Relaxed point defects in SbP3Ga4 (Pmn21)

Each is one defect in a periodic cell, named by the atoms that it adds and removes. Nearby atoms may have rearranged, and its site needn't be the most stable one. Unless it was free, the lattice is the bulk crystal's, which may come from another functional.

One interstitial P atom (Ga32P25Sb8, charge -1), loosely relaxed in r2SCAN+rVV10:
65
Lattice="7.8913 6.8213 -6.51 7.8913 -6.8213 -6.51 -7.8913 6.8213 -6.51" pbc="T T T"
Ga 7.804 5.555 -16.919
P 9.83 4.483 -16.304
P 5.866 4.41 -16.217
Ga 7.858 1.338 -13.919
Ga 9.955 4.45 -13.945
Ga 2.077 4.467 -13.896
Ga 5.788 4.455 -13.861
Ga 2.13 11.281 -13.926
Ga 3.94 1.042 -13.7
Ga 11.837 1.113 -13.645
Ga 3.934 7.909 -13.649
P 1.951 2.247 -13.134
P 5.869 2.276 -13.01
P 9.848 2.288 -13.03
P 3.935 5.621 -13.006
Sb 7.895 5.749 -13.048
P 1.962 9.104 -13.035
Sb 0.033 12.49 -13.023
Ga 1.548 2.155 -10.847
Ga 3.93 -1.321 -10.652
Ga -1.907 2.32 -10.662
Ga 9.644 2.344 -10.67
Ga 4.104 5.603 -10.654
Ga -1.932 9.113 -10.684
Ga 1.787 9.153 -10.68
Ga 5.947 2.374 -10.641
Ga 11.868 -1.3 -10.512
Ga 7.87 -1.061 -10.451
Ga -0.227 5.778 -10.483
Ga 7.938 5.745 -10.439
P 5.937 -2.278 -9.792
P 9.828 -2.275 -9.758
P -0.175 0.964 -9.807
Sb 3.783 1.155 -9.832
P 7.803 1.209 -9.793
P -2.143 4.509 -9.825
P 9.807 4.506 -9.778
P 6.038 4.565 -9.77
P -0.057 8.02 -9.78
Sb 3.925 8.008 -9.761
Sb 11.752 1.15 -9.735
P 0.85 3.972 -9.587
P 2.963 4.206 -9.267
Ga 0.018 1.414 -7.486
Ga -2.102 4.468 -7.463
Ga 7.834 -5.527 -7.438
Ga 5.778 -2.337 -7.433
Ga 7.856 1.349 -7.435
Ga 5.804 4.476 -7.41
Ga 3.875 1.093 -7.204
Ga 2.322 4.585 -7.108
P 3.905 -1.205 -6.577
Sb 7.867 -1.086 -6.553
Sb 0.031 5.703 -6.568
P 5.897 -4.498 -6.526
P -1.987 2.303 -6.544
P 1.977 2.323 -6.453
P 5.854 2.285 -6.548
P -3.928 5.599 -6.516
P 4.144 5.738 -6.307
Ga 3.821 -1.391 -4.223
Ga -1.856 2.391 -4.179
Ga 1.807 2.346 -4.105
Sb 3.886 1.038 -3.29
P -0.052 1.195 -3.28

One interstitial P atom (Ga32P25Sb8, charge -3), loosely relaxed in r2SCAN+rVV10:
65
Lattice="7.8913 6.8213 -6.51 7.8913 -6.8213 -6.51 -7.8913 6.8213 -6.51" pbc="T T T"
Ga 7.904 5.763 -16.892
P 9.752 4.322 -16.338
P 5.918 4.588 -16.24
Ga 9.984 4.421 -13.993
Ga 7.907 1.263 -13.857
Ga 2.091 4.461 -13.915
Ga 5.802 4.458 -13.884
Ga 2.097 11.244 -13.925
Ga 3.951 1.054 -13.839
Ga 11.814 1.042 -13.734
Ga 3.944 7.858 -13.598
P 2.018 2.27 -13.091
P 5.905 2.259 -13.056
Sb 7.919 5.735 -13.079
P 1.978 9.056 -13.053
P 9.881 2.265 -13.036
P 3.946 5.56 -13.013
Sb 0.038 12.523 -13.021
Ga 1.732 2.169 -10.758
Ga 3.832 -1.398 -10.729
Ga 11.823 -1.323 -10.685
Ga 9.71 2.344 -10.684
Ga -2.022 2.37 -10.706
Ga 6.116 2.389 -10.723
Ga 1.75 9.015 -10.699
Ga 3.957 5.371 -10.641
Ga -1.703 9.259 -10.569
Ga 7.872 -1.093 -10.458
Ga 7.948 5.84 -10.451
Ga -0.038 5.657 -10.418
P 9.834 -2.251 -9.772
P 5.875 -2.245 -9.808
P -0.221 1.245 -9.82
P 7.893 1.183 -9.823
P 1.931 4.403 -9.83
P -2.032 4.52 -9.803
P 9.825 4.525 -9.785
P 6.051 4.604 -9.814
Sb 3.921 7.868 -9.847
P 2.713 0.305 -9.705
Sb 11.755 1.102 -9.739
P -0.024 7.908 -9.71
Sb 4.226 2.115 -9.048
Ga 7.918 1.333 -7.46
Ga -0.052 1.383 -7.472
Ga 2.139 4.364 -7.476
Ga 7.894 -5.501 -7.379
Ga 5.759 -2.39 -7.446
Ga -2.13 4.419 -7.438
Ga 5.845 4.473 -7.432
P 5.869 -4.557 -6.562
P 3.929 -1.277 -6.576
P -3.948 5.6 -6.573
Sb 0.015 5.606 -6.568
P 3.953 5.574 -6.557
Sb 7.854 -1.129 -6.547
Ga 4.072 1.124 -6.529
P -2.011 2.266 -6.52
P 1.891 2.266 -6.494
P 6.145 2.387 -6.391
Ga 3.9 -1.379 -4.205
Ga -1.887 2.382 -4.159
Ga 1.758 2.424 -4.155
Sb 3.95 1.156 -3.511
P -0.035 1.272 -3.242

One interstitial P atom (Ga32P25Sb8, charge +2, atomic moments summing to 0.5 μB), loosely relaxed in r2SCAN+rVV10:
65
Lattice="7.8913 6.8213 -6.51 7.8913 -6.8213 -6.51 -7.8913 6.8213 -6.51" pbc="T T T"
Ga 7.866 5.738 -16.873
P 9.85 4.539 -16.271
Sb 3.942 7.941 -16.259
P 5.917 4.532 -16.242
Ga 7.939 1.328 -13.904
Ga 5.813 4.492 -13.89
Ga 9.983 4.459 -13.898
Ga 2.101 4.56 -13.943
Ga 2.089 11.157 -13.944
Ga 4.167 1.174 -13.756
Ga 11.824 1.071 -13.656
Ga 3.943 7.853 -13.658
P 1.959 2.237 -12.974
P 6.015 2.34 -12.974
P 9.894 2.28 -13.007
P 3.958 5.586 -12.993
Sb -0.03 5.674 -12.987
Sb 7.901 5.728 -13.002
P 1.99 9.035 -12.982
P 2.089 0.06 -12.38
Ga 11.849 -1.322 -10.634
Ga -1.848 2.348 -10.629
Ga 9.735 2.342 -10.649
Ga 1.846 2.418 -10.559
Ga 6.076 2.356 -10.613
Ga 3.938 5.512 -10.635
Ga -1.832 9.193 -10.631
Ga 1.846 9.174 -10.624
Ga 3.996 -1.336 -10.545
Ga 7.889 -1.072 -10.378
Ga 7.889 5.748 -10.39
Ga -0.004 5.775 -10.382
P 9.857 -2.276 -9.771
P 0.001 1.214 -9.754
P -1.957 4.542 -9.776
P 5.924 4.541 -9.77
P 9.841 4.526 -9.774
P 5.974 -2.31 -9.726
Sb 3.967 1.147 -9.735
P 7.905 1.197 -9.745
P 1.952 4.597 -9.724
Sb 3.947 7.949 -9.747
P -0.002 8.041 -9.746
Ga 5.627 4.361 -7.456
Ga 7.764 -5.471 -7.436
Ga 5.764 -2.368 -7.377
Ga 0 1.349 -7.39
Ga 7.893 1.296 -7.395
Ga -2.028 4.401 -7.444
Ga 2.089 4.472 -7.373
Ga 3.936 1.067 -7.122
P 5.851 -4.528 -6.474
P 3.931 -1.21 -6.502
P -2.021 2.265 -6.492
P 1.986 2.298 -6.494
P 5.916 2.253 -6.488
P 3.929 5.624 -6.483
Sb 7.783 5.639 -6.51
Sb -0.021 5.709 -6.479
P -3.979 5.668 -6.442
Ga 3.937 -1.348 -4.144
Ga -1.853 2.352 -4.132
Ga 1.824 2.371 -4.134
Sb 3.941 1.118 -3.299
P -0.006 1.204 -3.265

One interstitial Sb atom (Ga32P24Sb9, charge +1), loosely relaxed in r2SCAN+rVV10:
65
Lattice="7.8913 6.8213 -6.51 7.8913 -6.8213 -6.51 -7.8913 6.8213 -6.51" pbc="T T T"
Ga 7.92 5.67 -16.922
P 5.939 4.516 -16.28
P 9.869 4.483 -16.28
Ga 8.115 1.285 -13.972
Ga 5.833 4.429 -13.927
Ga 10.02 4.435 -13.923
Ga 1.947 4.717 -13.921
Ga 2.154 11.254 -13.945
Ga 11.824 1.064 -13.666
Ga 3.961 7.894 -13.673
P 6.216 2.248 -13.06
P 9.961 2.282 -13.012
P 3.957 5.602 -13.036
Sb 7.925 5.634 -12.995
P 2.007 9.106 -13.032
Sb 0.061 12.483 -13.017
P 1.014 2.821 -12.684
Sb 3.454 2.568 -12.277
Ga 3.97 -1.436 -10.666
Ga -1.864 2.329 -10.679
Ga 6.143 2.32 -10.66
Ga 9.739 2.344 -10.661
Ga 3.957 5.439 -10.674
Ga 1.87 9.146 -10.682
Ga -1.837 9.18 -10.664
Ga 11.852 -1.316 -10.621
Ga 7.901 -1.091 -10.398
Ga 7.901 5.707 -10.395
Ga -0.001 5.765 -10.393
Ga 1.524 2.449 -10.336
P 9.852 -2.295 -9.751
Sb 3.935 1.035 -9.816
Sb 11.821 1.129 -9.756
P -1.926 4.499 -9.781
P 5.94 4.502 -9.768
P 9.87 4.52 -9.783
Sb -3.91 7.896 -9.779
Sb 3.951 7.899 -9.768
P 0.023 8.037 -9.793
P 5.965 -2.311 -9.743
P 7.935 1.182 -9.74
P -0.139 1.079 -9.642
P 1.953 4.619 -9.642
Ga 7.773 -5.584 -7.418
Ga 5.811 -2.376 -7.385
Ga 7.863 1.467 -7.405
Ga -2.005 4.329 -7.416
Ga 5.781 4.51 -7.4
Ga 0.007 1.248 -7.292
Ga 2.131 4.479 -7.291
Ga -3.466 7.582 -7.259
Ga 3.948 1.093 -7.095
P 5.837 -4.564 -6.518
P 3.957 -1.222 -6.541
Sb 7.779 -0.915 -6.495
P -1.952 2.212 -6.461
P 1.994 2.275 -6.461
P 5.874 2.363 -6.518
P -3.84 5.428 -6.512
P 3.968 5.639 -6.469
Sb 0.015 5.691 -6.494
Ga 3.97 -1.371 -4.176
Ga -1.84 2.332 -4.111
Ga 1.846 2.332 -4.075
P -0.002 1.166 -3.246

One interstitial Sb atom (Ga32P24Sb9, charge +3), relaxed in r2SCAN+rVV10:
65
Lattice="7.8913 6.8213 -6.51 7.8913 -6.8213 -6.51 -7.8913 6.8213 -6.51" pbc="T T T"
Ga 7.869 5.807 -16.906
P 5.952 4.534 -16.283
P 9.856 4.702 -16.195
Ga 7.907 1.29 -13.893
Ga 2.096 4.375 -13.95
Ga 5.866 4.38 -13.941
Ga 2.089 11.356 -13.93
Ga 9.966 4.467 -13.848
Ga 3.94 1.041 -13.68
Ga 4.06 7.926 -13.735
Ga 11.798 1.024 -13.591
P 1.986 2.237 -13.027
P 5.898 2.234 -13.03
P 9.869 2.276 -13.013
P 3.968 5.6 -12.99
Sb 7.865 5.707 -12.999
P 1.984 9.103 -13.007
Sb -0.017 12.513 -12.99
Sb 2.011 6.783 -11.593
Ga 11.832 -1.378 -10.658
Ga 3.963 -1.272 -10.656
Ga -1.87 2.31 -10.665
Ga 1.849 2.34 -10.684
Ga 6.084 2.302 -10.673
Ga -1.843 9.176 -10.665
Ga 9.725 2.348 -10.647
Ga 1.862 9.427 -10.569
Ga 4.202 5.364 -10.549
Ga 7.911 -1.102 -10.408
Ga -0.261 5.629 -10.366
Ga 7.937 5.762 -10.397
P 5.923 -2.287 -9.79
P 9.852 -2.318 -9.783
Sb 11.818 1.072 -9.803
P -0.007 1.246 -9.77
Sb 3.962 1.158 -9.761
P 7.909 1.163 -9.778
P 1.97 4.545 -9.797
P 9.852 4.526 -9.767
Sb -3.932 7.934 -9.772
P 0.021 8.013 -9.785
P -2.107 4.436 -9.706
P 6.103 4.444 -9.691
Sb 4.028 7.975 -9.719
Ga 5.597 -2.488 -7.475
Ga 7.888 -5.521 -7.411
Ga 0.022 1.319 -7.415
Ga 7.827 1.32 -7.435
Ga -2.13 4.451 -7.35
Ga 2.086 4.451 -7.385
Ga 5.797 4.431 -7.347
Ga 3.942 1.062 -7.159
Sb 7.744 -1.222 -6.582
P 5.885 -4.595 -6.521
P 3.924 -1.209 -6.495
P -1.939 2.285 -6.506
P 1.995 2.263 -6.528
P 5.887 2.26 -6.498
P -3.959 5.604 -6.491
P 3.935 5.572 -6.512
Sb -0.014 5.674 -6.512
Ga 1.857 2.334 -4.163
Ga -1.771 2.374 -4.174
Ga 3.908 -1.325 -4.142
P 0.019 1.201 -3.251

One interstitial Sb atom (Ga32P24Sb9, charge -1), loosely relaxed in r2SCAN+rVV10:
65
Lattice="7.8913 6.8213 -6.51 7.8913 -6.8213 -6.51 -7.8913 6.8213 -6.51" pbc="T T T"
Ga 7.778 5.499 -16.94
P 9.826 4.484 -16.308
P 5.814 4.433 -16.203
Ga 9.934 4.459 -13.951
Ga 7.859 1.356 -13.914
Ga 2.062 4.458 -13.87
Ga 2.119 11.285 -13.931
Ga 5.779 4.464 -13.848
Ga 3.959 1.034 -13.72
Ga 11.835 1.127 -13.643
Ga 3.934 7.904 -13.635
P 1.959 2.209 -13.181
Sb 7.888 5.788 -13.075
P 5.87 2.282 -13.011
P 9.849 2.301 -13.03
P 3.917 5.611 -12.983
P 1.968 9.111 -13.034
Ga 1.629 1.984 -10.912
Ga 3.93 -1.346 -10.667
Ga -1.885 2.323 -10.687
Ga 9.647 2.349 -10.672
Ga 5.977 2.371 -10.651
Ga -1.977 9.17 -10.701
Ga 1.796 9.162 -10.686
Ga 4.112 5.569 -10.629
Ga 11.841 -1.252 -10.482
Ga 7.972 5.753 -10.477
Ga -0.332 5.948 -10.516
Ga 7.847 -1.066 -10.422
P -0.165 0.909 -9.857
P 5.921 -2.309 -9.8
Sb 3.843 1.112 -9.819
P 7.818 1.207 -9.79
P -2.165 4.528 -9.837
P 9.805 4.507 -9.783
P 6.091 4.565 -9.804
Sb 3.91 7.979 -9.76
P -0.094 8.133 -9.777
P 9.815 -2.264 -9.737
Sb 11.762 1.19 -9.718
Sb 0.772 3.93 -9.483
P 3.209 4.112 -9.135
Ga 0.038 1.484 -7.543
Ga -2.107 4.477 -7.461
Ga 5.758 4.464 -7.455
Ga 7.829 -5.561 -7.447
Ga 5.764 -2.339 -7.446
Ga 7.863 1.368 -7.439
Ga 3.883 1.083 -7.187
Ga 2.343 4.597 -7.036
P 3.893 -1.217 -6.584
Sb 7.84 -1.07 -6.564
P -1.983 2.304 -6.554
P 5.852 2.291 -6.558
P 5.907 -4.495 -6.543
P -3.938 5.599 -6.523
Sb 7.894 5.632 -6.529
Sb 0.025 5.727 -6.537
P 1.997 2.316 -6.417
P 4.161 5.77 -6.273
Ga 3.797 -1.393 -4.241
Ga -1.862 2.361 -4.188
Ga 1.811 2.35 -4.073
Sb 3.893 1.029 -3.302
P -0.051 1.186 -3.285

One interstitial Sb atom (Ga32P24Sb9, charge -3), loosely relaxed in r2SCAN+rVV10:
65
Lattice="7.8913 6.8213 -6.51 7.8913 -6.8213 -6.51 -7.8913 6.8213 -6.51" pbc="T T T"
Ga 7.91 5.894 -16.471
P 5.884 4.536 -16.281
Sb 3.99 7.979 -16.286
P 9.921 4.497 -16.224
Ga 2.17 11.14 -13.952
Ga 7.89 1.321 -13.936
Ga 5.784 4.395 -13.916
Ga 10.025 4.363 -13.874
Ga 2.164 4.661 -13.922
Ga 4.167 7.851 -13.654
Ga 3.881 1.104 -13.588
Ga 11.854 1.099 -13.638
Sb 7.912 5.735 -13.167
P 2.204 8.936 -13.063
P 5.918 2.248 -13.014
P 9.864 2.224 -12.984
P 2.013 2.531 -13.04
P 4.049 5.63 -12.988
Sb -0.166 10.98 -12.656
Sb 0.983 -0.204 -12.404
Ga 3.923 -1.34 -10.707
Ga 11.851 -1.302 -10.677
Ga 6.048 2.38 -10.653
Ga -1.83 2.459 -10.651
Ga 1.825 2.501 -10.655
Ga -1.9 9.199 -10.74
Ga 1.846 9.202 -10.73
Ga 9.726 2.381 -10.621
Ga 3.964 5.563 -10.615
Ga 7.874 5.798 -10.482
Ga -0.006 5.811 -10.44
Ga 7.89 -1.004 -10.331
P 9.872 -2.193 -9.763
Sb 3.891 1.136 -9.835
P -1.961 4.615 -9.772
P 5.93 4.558 -9.797
P 9.806 4.569 -9.767
P -0.023 8.091 -9.81
P 5.917 -2.204 -9.745
P 7.879 1.281 -9.734
P 1.965 4.65 -9.743
Sb -3.969 7.998 -9.712
Sb 3.944 8.004 -9.748
P -0.004 1.463 -9.631
Ga 5.611 4.306 -7.492
Ga 7.88 -5.28 -7.437
Ga 5.765 -2.289 -7.383
Ga 7.871 1.469 -7.363
Ga -2.04 4.495 -7.409
Ga 2.12 4.526 -7.387
Ga 0.02 1.49 -7.294
Ga 3.74 0.953 -7.212
Sb 7.883 -1.028 -6.552
P 5.65 2.084 -6.581
P -3.915 5.582 -6.574
P 5.883 -4.459 -6.504
P 3.892 -1.249 -6.456
P 2 2.36 -6.46
P 3.973 5.644 -6.529
Sb 0.026 5.722 -6.466
P -1.933 2.361 -6.449
Ga 3.909 -1.264 -4.071
Ga -1.857 2.442 -4.094
Ga 1.862 2.434 -4.097
P -0.005 1.279 -3.26

One interstitial Sb atom (Ga32P24Sb9, charge +2, atomic moments summing to 0.5 μB), loosely relaxed in r2SCAN+rVV10:
65
Lattice="7.8913 6.8213 -6.51 7.8913 -6.8213 -6.51 -7.8913 6.8213 -6.51" pbc="T T T"
Ga 7.872 5.799 -16.915
P 5.953 4.525 -16.293
P 9.853 4.686 -16.204
Ga 2.096 11.364 -13.964
Ga 7.91 1.294 -13.894
Ga 2.092 4.386 -13.939
Ga 5.856 4.402 -13.949
Ga 9.961 4.471 -13.855
Ga 3.958 1.062 -13.666
Ga 4.035 7.927 -13.713
Ga 11.799 1.02 -13.604
P 1.985 2.242 -13.023
P 5.921 2.256 -13.027
P 9.873 2.275 -13.013
P 3.969 5.588 -12.982
Sb 7.862 5.713 -13.008
P 2.007 9.154 -13.032
Sb -0.004 12.524 -13
Sb 1.981 6.755 -11.623
Ga 11.834 -1.376 -10.659
Ga 3.954 -1.266 -10.657
Ga -1.878 2.313 -10.662
Ga 1.841 2.341 -10.673
Ga 6.102 2.317 -10.669
Ga -1.833 9.166 -10.663
Ga 9.731 2.356 -10.645
Ga 1.873 9.4 -10.6
Ga 4.165 5.308 -10.535
Ga 7.913 -1.103 -10.413
Ga 7.933 5.77 -10.406
Ga -0.232 5.597 -10.297
P 5.919 -2.286 -9.797
P 9.853 -2.32 -9.78
Sb 11.82 1.07 -9.79
P -0.016 1.238 -9.769
Sb 3.971 1.169 -9.769
P 7.917 1.162 -9.774
P 1.955 4.526 -9.772
P 9.845 4.55 -9.795
Sb -3.923 7.928 -9.76
P 0.031 8.01 -9.779
P -2.134 4.437 -9.706
P 6.118 4.454 -9.687
Sb 4.019 7.945 -9.732
Ga 5.593 -2.483 -7.482
Ga 7.884 -5.516 -7.405
Ga 0.024 1.327 -7.413
Ga 7.862 1.33 -7.425
Ga 2.089 4.426 -7.381
Ga 5.81 4.436 -7.344
Ga -2.152 4.453 -7.348
Ga 3.95 1.071 -7.167
Sb 7.726 -1.224 -6.564
P 5.876 -4.589 -6.519
P 3.92 -1.201 -6.511
P 2 2.25 -6.51
P -1.944 2.284 -6.506
P 5.901 2.26 -6.499
P -3.968 5.628 -6.495
P 3.935 5.565 -6.513
Sb -0.016 5.666 -6.518
Ga 3.902 -1.324 -4.159
Ga -1.785 2.366 -4.168
Ga 1.864 2.327 -4.145
P 0.018 1.206 -3.245

One interstitial Ga atom (Ga33P24Sb8, charge +1), relaxed in r2SCAN+rVV10:
65
Lattice="7.8913 6.8213 -6.51 7.8913 -6.8213 -6.51 -7.8913 6.8213 -6.51" pbc="T T T"
Ga 7.874 5.778 -16.912
P 5.944 4.529 -16.28
P 9.848 4.629 -16.229
Ga 7.894 1.299 -13.905
Ga 2.095 4.405 -13.923
Ga 5.804 4.415 -13.923
Ga 9.971 4.463 -13.875
Ga 2.096 11.301 -13.922
Ga 3.947 1.047 -13.665
Ga 4.016 7.905 -13.702
Ga 11.818 1.036 -13.627
P 1.988 2.244 -13.018
P 5.901 2.249 -13.019
P 9.873 2.272 -13.019
P 3.953 5.597 -13
Sb 7.865 5.684 -13.009
P 2 9.102 -13.01
Sb -0.007 12.508 -13.005
Ga 2.018 6.804 -11.686
Ga 11.834 -1.364 -10.658
Ga 3.949 -1.3 -10.658
Ga -1.851 2.338 -10.656
Ga 1.848 2.346 -10.66
Ga 6.071 2.323 -10.657
Ga 9.733 2.351 -10.651
Ga -1.833 9.171 -10.651
Ga 4.076 5.419 -10.584
Ga 1.859 9.308 -10.593
Ga 7.899 -1.092 -10.405
Ga -0.124 5.68 -10.381
Ga 7.915 5.751 -10.401
P 5.92 -2.29 -9.786
P 9.848 -2.308 -9.771
Sb 3.958 1.135 -9.755
Sb 11.834 1.09 -9.789
P -0.003 1.223 -9.761
P 7.907 1.18 -9.769
P 1.959 4.537 -9.78
P 9.848 4.533 -9.769
Sb -3.935 7.934 -9.765
P 0.018 8.019 -9.774
P -2.037 4.488 -9.729
P 6.025 4.484 -9.723
Sb 3.991 7.955 -9.741
Ga 7.887 -5.519 -7.402
Ga 5.674 -2.44 -7.446
Ga 0.012 1.306 -7.4
Ga 7.869 1.304 -7.409
Ga -2.126 4.445 -7.37
Ga 2.089 4.437 -7.397
Ga 5.795 4.433 -7.366
Ga 3.948 1.056 -7.145
P 5.89 -4.58 -6.513
P 3.924 -1.22 -6.498
Sb 7.786 -1.206 -6.547
P -1.955 2.277 -6.501
P 1.992 2.257 -6.514
P 5.902 2.26 -6.498
P -3.956 5.602 -6.5
P 3.934 5.578 -6.513
Sb -0.01 5.676 -6.511
Ga 3.924 -1.332 -4.139
Ga 1.852 2.339 -4.149
Ga -1.806 2.36 -4.149
P 0.014 1.2 -3.251

P in place of one Ga atom (Ga31P25Sb8, charge +1, atomic moments summing to 0.5 μB), loosely relaxed in r2SCAN+rVV10:
64
Lattice="7.8913 6.8213 -6.51 7.8913 -6.8213 -6.51 -7.8913 6.8213 -6.51" pbc="T T T"
Ga 7.921 5.753 -16.94
P 9.847 4.528 -16.27
P 5.952 4.559 -16.28
Sb 3.973 7.936 -16.282
Ga 7.897 1.32 -13.913
Ga 2.092 4.488 -13.888
Ga 5.787 4.467 -13.92
Ga 9.993 4.46 -13.902
Ga 2.102 11.282 -13.918
Ga 11.82 1.066 -13.663
Ga 3.945 7.897 -13.669
Ga 3.954 1.071 -13.626
P 1.975 2.29 -12.975
P 5.91 2.29 -13.031
P 9.875 2.283 -13.023
P 3.949 5.613 -13.027
Sb 7.889 5.701 -13.028
P 1.989 9.107 -13.029
Ga 3.924 -1.358 -10.672
Ga 11.836 -1.336 -10.658
Ga -1.846 2.4 -10.676
Ga 6.082 2.387 -10.681
Ga 9.745 2.356 -10.651
Ga 3.96 5.464 -10.676
Ga 1.838 9.169 -10.663
P 1.851 2.367 -10.634
Ga -1.835 9.185 -10.645
Ga 7.884 -1.075 -10.406
Ga -0.043 5.744 -10.43
Ga 7.898 5.762 -10.405
P 5.915 -2.278 -9.769
P 9.842 -2.284 -9.752
P 7.889 1.206 -9.768
P 0.036 1.268 -9.794
P 1.937 4.488 -9.789
P 5.941 4.541 -9.764
P 9.844 4.539 -9.768
P -1.98 4.553 -9.761
Sb 3.928 7.911 -9.768
P 0.003 8.016 -9.765
Sb 4.005 1.097 -9.744
Sb -3.96 7.967 -9.744
Ga 7.857 -5.502 -7.38
Ga 5.774 -2.354 -7.407
Ga 0.009 1.336 -7.384
Ga 7.89 1.335 -7.406
Ga 2.095 4.444 -7.382
Ga -2.108 4.463 -7.395
Ga 5.777 4.457 -7.398
Ga 3.945 1.073 -7.113
P 5.881 -4.529 -6.518
P 3.939 -1.207 -6.504
Sb 7.871 -1.115 -6.52
P -1.991 2.286 -6.517
P 1.989 2.28 -6.494
P 5.904 2.286 -6.507
P -3.952 5.61 -6.512
P 3.939 5.607 -6.517
Sb -0.006 5.696 -6.515
Sb 7.886 5.692 -6.522
Ga 3.927 -1.309 -4.138
Ga -1.854 2.346 -4.14
Ga 1.833 2.369 -4.131
P 0.003 1.219 -3.242

Sb in place of one Ga atom (Ga31P24Sb9, charge +1, atomic moments summing to 0.5 μB), relaxed in r2SCAN+rVV10:
64
Lattice="7.8913 6.8213 -6.51 7.8913 -6.8213 -6.51 -7.8913 6.8213 -6.51" pbc="T T T"
Ga 7.864 5.665 -16.924
P 5.902 4.514 -16.268
P 9.844 4.522 -16.275
Ga 7.905 1.332 -13.911
Ga 10.001 4.447 -13.912
Ga 2.114 4.485 -13.949
Ga 5.783 4.463 -13.911
Ga 2.099 11.273 -13.917
Ga 4.033 1.013 -13.73
Ga 11.844 1.074 -13.653
Ga 3.938 7.897 -13.654
P 2.049 2.231 -13.265
P 5.913 2.287 -13.031
P 9.888 2.278 -13.017
P 3.946 5.615 -13.022
Sb 0.007 5.684 -13.019
Sb 7.898 5.662 -13.008
P 1.982 9.102 -13.021
Ga 3.928 -1.378 -10.684
Ga -1.885 2.359 -10.659
Sb 1.783 2.432 -10.671
Ga 6.074 2.389 -10.679
Ga 9.722 2.362 -10.654
Ga 4.01 5.563 -10.665
Ga -1.854 9.179 -10.661
Ga 1.835 9.17 -10.662
Ga 11.839 -1.309 -10.642
Ga 7.877 -1.051 -10.404
Ga 7.901 5.744 -10.406
Ga -0.033 5.801 -10.41
P 5.93 -2.261 -9.757
P 9.839 -2.265 -9.791
Sb 11.813 1.13 -9.752
P 7.882 1.218 -9.761
P -1.947 4.533 -9.766
P 5.941 4.544 -9.761
P 9.848 4.535 -9.764
Sb 3.952 7.984 -9.752
P -0.014 8.057 -9.761
P -0.164 1.081 -9.669
Sb 4.034 1.06 -9.726
P 2.003 4.81 -9.636
Ga 7.86 -5.527 -7.442
Ga 5.787 -2.357 -7.396
Ga 7.893 1.317 -7.398
Ga -2.098 4.44 -7.405
Ga 5.786 4.455 -7.396
Ga -0.026 1.296 -7.314
Ga 2.109 4.514 -7.296
Ga 3.938 1.072 -7.092
P 5.913 -4.535 -6.511
P 3.941 -1.219 -6.509
P -2.004 2.284 -6.492
P 1.978 2.296 -6.515
P 5.906 2.281 -6.513
P -3.942 5.587 -6.525
P 3.978 5.629 -6.482
Sb -0.031 5.715 -6.497
Sb 7.891 5.688 -6.512
Ga 3.943 -1.359 -4.152
Ga -1.85 2.386 -4.136
Ga 1.835 2.364 -4.141
Sb 3.946 1.097 -3.307
P -0.014 1.207 -3.284

Ga in place of one P atom (Ga33P23Sb8, charge -1, atomic moments summing to 0.6 μB), relaxed in r2SCAN+rVV10:
64
Lattice="7.8913 6.8213 -6.51 7.8913 -6.8213 -6.51 -7.8913 6.8213 -6.51" pbc="T T T"
Ga 7.888 5.762 -16.91
P 5.932 4.535 -16.275
P 9.851 4.538 -16.283
Ga 2.118 4.46 -13.99
Ga 7.918 1.336 -13.911
Ga 5.791 4.455 -13.904
Ga 10.008 4.46 -13.916
Ga 2.115 11.311 -13.892
Ga 11.811 1.07 -13.666
Ga 3.946 7.896 -13.659
Ga 3.986 1.098 -13.616
Ga 1.972 2.234 -12.959
P 5.964 2.28 -13.021
P 9.884 2.284 -13.013
P 3.94 5.608 -13.02
Sb 0.023 5.679 -13.019
Sb 7.9 5.674 -13.016
P 1.984 9.111 -13.022
Sb 0.028 12.6 -13.026
Ga 3.95 -1.308 -10.659
Ga 11.847 -1.317 -10.661
Ga -1.841 2.344 -10.654
Ga -1.852 9.174 -10.652
Ga 1.833 9.179 -10.656
Ga 6.029 2.349 -10.649
Ga 1.772 2.367 -10.61
Ga 9.716 2.364 -10.646
Ga 3.922 5.474 -10.648
Ga 7.875 -1.072 -10.417
Ga 0.016 5.74 -10.397
Ga 7.88 5.74 -10.411
P 5.927 -2.282 -9.753
P 9.848 -2.267 -9.818
Sb 11.822 1.13 -9.762
P 7.879 1.205 -9.759
P -1.955 4.531 -9.774
P 5.927 4.536 -9.76
P 9.845 4.543 -9.755
Sb 3.93 7.936 -9.771
P -0.004 8.028 -9.765
Sb 3.914 1.135 -9.745
P -0.039 1.194 -9.687
P 1.955 4.542 -9.698
Sb -3.934 7.933 -9.743
Ga 7.846 -5.367 -7.461
Ga 5.785 -2.359 -7.381
Ga -0.005 1.304 -7.351
Ga 7.895 1.316 -7.395
Ga -2.092 4.438 -7.412
Ga 2.115 4.465 -7.353
Ga 5.828 4.483 -7.39
Ga 3.971 1.076 -7.15
P 5.843 -4.547 -6.511
P 3.948 -1.204 -6.503
P -1.99 2.274 -6.505
P 2 2.274 -6.497
P 5.93 2.294 -6.503
P -3.901 5.594 -6.517
P 3.969 5.614 -6.507
Sb -0.001 5.7 -6.516
Ga -1.869 2.367 -4.155
Ga 3.945 -1.322 -4.143
Ga 1.839 2.335 -4.129
P -0.047 1.202 -3.298
